Relaxed surfaces of ZnMgTe2 (I-42d)

Miller indices refer to the conventional cell with roughly a = 6.3 Å, c = 12.5 Å. A slab's termination, or an adsorbate's site, needn't be the most stable one. Unless it was free, the lattice is the bulk crystal's, which may come from another functional.

A (110) slab (6 Mg, 12 Te and 6 Zn atoms), relaxed in r2SCAN:
24
Lattice="7.6759 0 0 -2.4794 7.2644 0 0 0 25.6476" pbc="T T F"
Te 0.057 2.792 6.984
Te 2.518 6.306 7.129
Mg 7.397 0.203 7.785
Zn 2.266 3.821 7.809
Te 3.905 2.609 9.423
Mg -1.145 3.582 9.354
Zn 1.463 7.196 9.363
Te -1.061 6.357 9.626
Te 2.752 6.381 11.584
Te 0.053 2.616 11.726
Mg 2.684 3.586 11.753
Zn -2.398 7.214 11.775
Zn -1.159 3.581 13.872
Te -1.187 6.248 13.922
Mg 1.444 7.218 13.895
Te 3.992 2.749 14.064
Te 0.179 2.724 16.022
Te 2.665 6.242 16.225
Zn 2.702 3.563 16.285
Mg -2.385 7.214 16.294
Zn 3.506 0.189 17.839
Mg 6.157 3.835 17.862
Te 3.758 2.674 18.518
Te -1.183 6.425 18.663

A (102) slab (10 Mg, 20 Te and 10 Zn atoms), relaxed in r2SCAN:
40
Lattice="6.3157 0 0 0 17.7609 0 0 0 23.3619" pbc="T T F"
Te 1.426 0.007 7.046
Te 1.59 4.589 7.01
Te 1.674 8.891 7.075
Te 1.512 13.186 7.145
Mg 2.81 2.255 7.723
Mg 2.81 15.518 7.727
Zn 2.802 6.704 7.833
Zn 2.814 11.071 7.841
Mg 0.145 4.456 9.376
Mg 0.137 8.885 9.393
Te 4.854 11.176 9.432
Zn 0.14 13.319 9.384
Te 4.966 15.537 9.429
Zn 0.167 17.749 9.355
Te 4.887 2.138 9.509
Te 4.756 6.669 9.533
Te 1.667 0.057 11.585
Zn 3.275 2.195 11.627
Mg 3.271 15.515 11.649
Te 1.784 4.415 11.681
Zn 3.275 6.634 11.735
Mg 3.271 11.075 11.713
Te 1.547 13.295 11.681
Te 1.667 8.773 11.777
Te 4.756 2.16 13.829
Te 4.887 6.691 13.853
Te 4.966 11.053 13.933
Te 4.854 15.414 13.929
Mg 0.145 4.373 13.985
Zn 0.167 8.841 14.007
Zn 0.14 13.271 13.978
Mg 0.137 17.705 13.969
Zn 2.802 2.125 15.529
Zn 2.814 15.519 15.521
Mg 2.81 6.574 15.639
Mg 2.81 11.072 15.635
Te 1.512 13.404 16.217
Te 1.426 8.822 16.316
Te 1.674 17.699 16.287
Te 1.59 4.24 16.352

A (100) slab (8 Mg, 16 Te and 8 Zn atoms), relaxed in r2SCAN:
32
Lattice="6.3157 0 0 0 12.486 0 0 0 26.9513" pbc="T T F"
Te 1.726 1.693 8.531
Zn 0.033 12.414 8.504
Te 4.544 4.605 8.679
Te 4.657 10.651 8.659
Te 1.78 8.003 8.753
Mg 6.311 6.292 9.739
Mg 6.235 3.032 10.237
Zn 3.166 6.265 10.189
Zn 0.102 9.404 10.242
Mg 3.135 12.439 10.239
Te 1.615 4.714 11.84
Te 4.82 7.777 11.812
Te 1.415 10.985 11.925
Te 4.693 1.495 11.998
Zn 3.132 3.079 13.424
Mg 3.158 9.412 13.384
Zn 6.29 0.043 13.527
Mg 0 6.196 13.567
Te 1.535 1.626 14.953
Te 4.573 4.623 15.026
Te 1.662 7.831 15.14
Te 4.773 10.894 15.111
Mg 3.077 0.09 16.715
Mg 6.293 3.168 16.712
Zn 3.26 6.204 16.709
Zn 0.008 9.342 16.762
Mg 3.153 9.316 17.213
Te 4.938 7.605 18.198
Te 1.499 4.957 18.292
Te 1.386 11.002 18.273
Te 4.884 1.428 18.42
Zn 3.191 3.194 18.447

A (103) slab (12 Mg, 24 Te and 12 Zn atoms), relaxed in r2SCAN with the first 18 atoms held:
48
Lattice="11.7768 0 0 3.387 12.1688 0 0 0 24.7457" pbc="T T F"
Mg 12.507 3.075 10.635
Mg 14.201 9.159 10.635
Te 3.282 4.123 11.07
Te 4.976 10.207 11.07
Mg 4.925 1.907 11.504
Mg 6.619 7.991 11.504
Te 7.539 2.818 11.875
Te 9.232 8.903 11.875
Zn 9.12 0.739 12.373
Zn 10.814 6.824 12.373
Te 11.61 1.566 12.807
Te 13.304 7.65 12.807
Zn 3.232 5.656 13.242
Zn 4.925 11.741 13.242
Te 3.967 0.535 13.74
Te 5.66 6.619 13.74
Mg 7.427 4.489 14.11
Mg 9.12 10.573 14.11
Te 10.233 9.333 7.333
Te 8.26 2.506 7.467
Mg 10.706 12.106 7.982
Te 1.032 1.685 8.236
Te 2.606 7.669 8.302
Mg 11.689 7.3 8.568
Mg 10.224 1.138 8.695
Te 6.679 6.358 9.201
Te 4.837 0.239 9.281
Zn 4.163 5.954 9.415
Zn 5.673 11.985 9.369
Zn 8.104 4.165 9.608
Zn 9.42 10.078 9.628
Te 10.668 5.222 10.17
Te 12.44 11.332 10.263
Te 9.941 5.621 14.522
Te 11.78 11.605 14.585
Mg 11.741 3.562 15.078
Mg 13.379 9.038 15.222
Zn 4.23 2.635 15.266
Zn 6.253 8.542 15.32
Te 4.2 10.234 15.34
Mg 11.023 0.249 15.472
Te 2.515 4.493 15.496
Zn 8.363 1.628 16.155
Zn 10.306 7.61 16.247
Te 6.443 3.24 16.42
Te 8.343 9.323 16.464
Te 10.633 2.179 17.246
Te 12.404 8.073 17.486
